Relaxed structures from a DFT study of the etch step (*O)SiF3 + MeOH(g) → *OH + SiF3(OCH3)(g) (MeOH breaking the last Si-O back bond; once the site has reacted with 2 HF) on amorphous SiO2 with 4.1 OH per nm²

They can include metastable forms, forms that only their symmetry keeps from distorting, and reference structures, such as a clean host or a free molecule. Many lattices were held, and may come from another functional. Learned potentials proposed many of the starting structures, and made any amorphous part.

A slab (1 C, 3 F, 17 H, 60 O and 29 Si atoms), relaxed in r2SCAN+rVV10 with the first 34 atoms held:
110
Lattice="12.0481 0 0 -0.1842 12.0409 0 0 0 30" pbc="T T F"
H 6.495 8.504 6
H 1.397 2.37 6.221
H 5.891 4.253 6.189
H 11.44 11.547 6.236
O 0.269 11.591 6.618
O 0.771 2.226 6.933
O 8.161 3.645 7.092
H 10.633 4.226 7.212
Si 6.606 3.958 7.436
Si 6.571 8.685 7.449
Si 0.771 0.764 7.654
O 7.192 10.182 7.744
H 2.94 4.14 7.884
Si 9.444 3.98 8.027
O 5.941 2.668 8.148
O 7.549 7.546 8.092
O 5.076 8.57 8.086
O 2.237 0.405 8.21
O 6.488 5.182 8.481
O 9.145 0.083 8.704
O 11.695 0.874 8.784
O 9.067 5.368 8.81
O 3.884 10.753 8.875
O 9.703 2.679 8.951
Si 7.654 6.183 8.968
Si 7.948 10.878 9.001
Si 3.326 0.06 9.346
Si 10.2 1.178 9.301
Si 4.285 9.267 9.312
O 8.806 9.659 9.647
O 2.968 8.441 9.835
O 6.863 11.426 10.101
O 5.329 9.28 10.562
O 2.308 11.819 10.685
Si 2.947 4.269 9.351
O 2.971 5.867 9.495
O 4.483 1.149 9.66
Si 5.348 2.519 9.65
O 4.316 3.705 10.001
O 1.715 3.579 10.185
O 7.342 6.472 10.524
Si 2.87 7.022 10.591
O 6.58 2.67 10.69
O 10.269 1.042 10.905
Si 9.271 9.521 11.196
O 1.455 6.797 11.351
O 10.819 9.902 11.383
O 4.173 7.037 11.57
Si 1.285 3.248 11.728
Si 7.148 11.527 11.71
O 11.723 3.062 11.8
O 9.019 8.035 11.75
O 9.045 3.145 11.911
Si 7.69 7.131 11.949
Si 4.992 8.411 11.92
Si 10.374 2.197 12.044
Si 7.527 2.536 12.001
O 7.783 0.955 12.145
O 8.375 10.543 12.068
Si 2.059 0.274 12.152
O 2.045 1.899 12.247
O 0.365 11.785 12.323
O 6.442 8.023 12.503
O 1.694 4.526 12.668
Si 11.647 10.411 12.667
O 5.951 11.178 12.747
Si 1.218 6.08 12.787
O 4.011 9.237 12.897
O 8.006 6.034 13.075
O 0.607 9.214 13.059
O 6.758 3.059 13.323
O 11.74 6.139 13.35
O 2.799 11.607 13.279
O 10.415 1.479 13.49
O 2.041 7.043 13.831
O 10.67 10.852 13.897
H 7.231 3.646 13.95
Si 3.444 10.291 13.987
Si 1.291 8.424 14.309
H 6.575 1.459 14.391
Si 6.097 11.235 14.395
Si 10.754 0.309 14.54
Si 8.244 6.206 14.676
O 6.7 0.658 14.93
Si 11.299 6.553 14.883
O 9.723 6.827 14.932
O 2.358 9.483 14.91
O 7.168 10.133 14.943
O 4.645 10.773 14.944
H 8.088 10.424 14.962
O 8.094 4.656 15.151
O 0.074 0.762 15.283
O 0.091 7.914 15.283
H 7.135 8.091 15.261
O 7.152 7.132 15.407
O 9.521 0.166 15.6
O 11.586 5.357 15.936
H 0.387 0.255 16.036
H 8.303 4.345 16.035
H 0.441 5.138 16.176
F 8.375 2.285 16.682
Si 8.894 0.82 16.915
F 7.565 11.949 17.469
F 10.008 0.912 18.02
H 6.448 0.348 19.198
O 6.652 0.981 19.892
H 4.642 1.209 20.442
C 5.617 0.933 20.863
H 5.35 11.984 21.33
H 5.874 1.657 21.636

A slab (14 H, 59 O and 28 Si atoms), relaxed in r2SCAN+rVV10 with the first 34 atoms held:
101
Lattice="12.0481 0 0 -0.1842 12.0409 0 0 0 30" pbc="T T F"
H 6.495 8.504 6
H 1.397 2.37 6.221
H 5.891 4.253 6.189
H 11.44 11.547 6.235
O 0.269 11.591 6.618
O 0.771 2.226 6.933
O 8.161 3.645 7.092
H 10.633 4.226 7.212
Si 6.606 3.958 7.436
Si 6.571 8.685 7.449
Si 0.771 0.764 7.654
O 7.192 10.182 7.744
H 2.94 4.14 7.884
Si 9.444 3.98 8.027
O 5.941 2.668 8.148
O 7.549 7.546 8.092
O 5.076 8.57 8.086
O 2.237 0.405 8.21
O 6.488 5.182 8.481
O 9.145 0.083 8.704
O 11.695 0.874 8.784
O 9.067 5.368 8.81
O 3.884 10.753 8.875
O 9.703 2.679 8.951
Si 7.654 6.183 8.968
Si 7.948 10.878 9.001
Si 3.326 0.06 9.346
Si 10.2 1.178 9.301
Si 4.285 9.267 9.312
O 8.806 9.659 9.647
O 2.968 8.441 9.835
O 6.863 11.426 10.101
O 5.329 9.28 10.562
O 2.308 11.819 10.685
Si 2.962 4.264 9.348
O 2.967 5.863 9.487
Si 5.349 2.513 9.644
O 4.478 1.152 9.655
O 4.337 3.713 10.003
O 1.741 3.556 10.177
O 7.329 6.464 10.527
Si 2.861 7.018 10.581
O 6.603 2.629 10.656
O 10.268 1.037 10.904
Si 9.223 9.525 11.217
O 1.444 6.79 11.338
O 10.753 9.93 11.453
O 4.166 7.025 11.56
Si 1.301 3.233 11.717
Si 7.106 11.547 11.714
O 11.738 3.07 11.762
O 8.994 8.026 11.759
O 9.065 3.152 11.867
Si 4.977 8.403 11.913
Si 10.395 2.2 12.035
Si 7.557 2.539 11.958
Si 7.675 7.116 11.953
O 8.26 10.486 12.092
Si 2.043 0.258 12.154
O 7.793 0.958 12.184
O 2.045 1.886 12.257
O 0.35 11.775 12.3
O 6.414 7.985 12.528
O 1.714 4.518 12.649
Si 11.592 10.451 12.73
O 5.833 11.29 12.686
Si 1.219 6.064 12.773
O 3.999 9.213 12.898
O 8.003 6.01 13.076
O 0.529 9.226 13.13
O 6.763 3.179 13.219
O 11.738 6.099 13.341
O 2.772 11.569 13.274
O 10.43 1.538 13.492
O 2.025 7.045 13.81
H 7.303 3.639 13.894
O 10.643 10.94 13.948
Si 3.421 10.264 13.991
H 6.12 1.868 14.153
Si 1.267 8.413 14.326
Si 5.852 11.629 14.311
Si 10.764 0.4 14.615
O 5.797 1.118 14.692
Si 8.315 6.121 14.661
H 7.553 10.218 14.772
Si 11.354 6.486 14.889
O 2.364 9.437 14.923
O 4.633 10.752 14.928
O 9.77 6.733 14.971
O 7.263 11.118 14.96
O 8.187 4.553 15.111
O 0.2 0.675 15.219
H 6.365 7.067 15.229
O 0.11 7.847 15.328
O 7.303 7.128 15.428
H 8.801 0.035 15.591
H 0.381 1.536 15.602
O 9.66 0.458 15.78
O 11.765 5.251 15.866
H 8.483 4.25 15.972
H 0.263 5.459 16.627
